Tetragonal YPbPTe from first principles

YPbPTe was modelled from YPbPS (P4/mmm; itself a randomly generated crystal) by replacing S by Te.

PBE: plane-wave DFT (VASP), gave the structure
HSE06: hybrid DFT (VASP), at the PBE geometry
MACE-MPA-0: machine-learned potential, relaxed for itself
r2SCAN: meta-GGA DFT (VASP), at the PBE geometry

Computing times, on virtual CPUs of a shared server
Method | k-points | One run
PBE (VASP) | 10×10×7 | 2.3 min on 1 CPU
r2SCAN (VASP) | 10×10×7 | 11 min on 1 CPU
HSE06 (VASP) | 5×5×4 | 4 min on 4 CPUs
MACE-MPA-0 | n/a | under 1 s on 1 CPU
One run is the wall time to compute the 4-atom cell from scratch, at fixed geometry with those k-points, plus any analysis of its bands, orbitals and charges, which differs between methods.

A machine-learned potential finds that this structure, once disturbed, distorts and gains at least 17 meV per atom. The HSE06 k-mesh misses a band edge, which was reached by a step of 0.24 eV along the PBE bands. Spin-orbit coupling is left out of the properties listed below, though the crystal holds Pb and Te. The formation energy's elemental references include orthorhombic P.

Tetragonal, P4/mmm (No. 123), with a = 4.327 Å, c = 6.180 Å
P 1c (1/2, 1/2, 0)
Te 1b (0, 0, 1/2)
Y 1a (0, 0, 0)
Pb 1d (1/2, 1/2, 1/2)

Y has 4 P at 3.06 and 2 Te at 3.09 Å.

Property | Method and value
Band gap (eV) | PBE gives 0.00, HSE06 gives 0.35, r2SCAN gives 0.16
Formation energy (eV/atom) | PBE gives −0.748, MACE-MPA-0 gives −0.731
Volume per atom (Å³) | PBE gives 28.93, MACE-MPA-0 gives 28.93
Bulk modulus (GPa) | PBE gives 59, MACE-MPA-0 gives 54
Shear modulus (GPa) | PBE gives 34, MACE-MPA-0 gives 25
Debye temperature from elasticity (K) | PBE gives 247, MACE-MPA-0 gives 213

It has no band gap in PBE.

At 0 K, PBE finds it unstable, with imaginary vibration at the zone centre (down to 63i cm⁻¹).